Relaxed crystal structures

FeCo (R-3m), relaxed in r2SCAN:
{"group": "R-3m", "cell": {"a": 2.614, "c": 11.733}, "sites": [["Fe", "3a", 0, 0, 0], ["Co", "3b", 0, 0, 0.5]]}
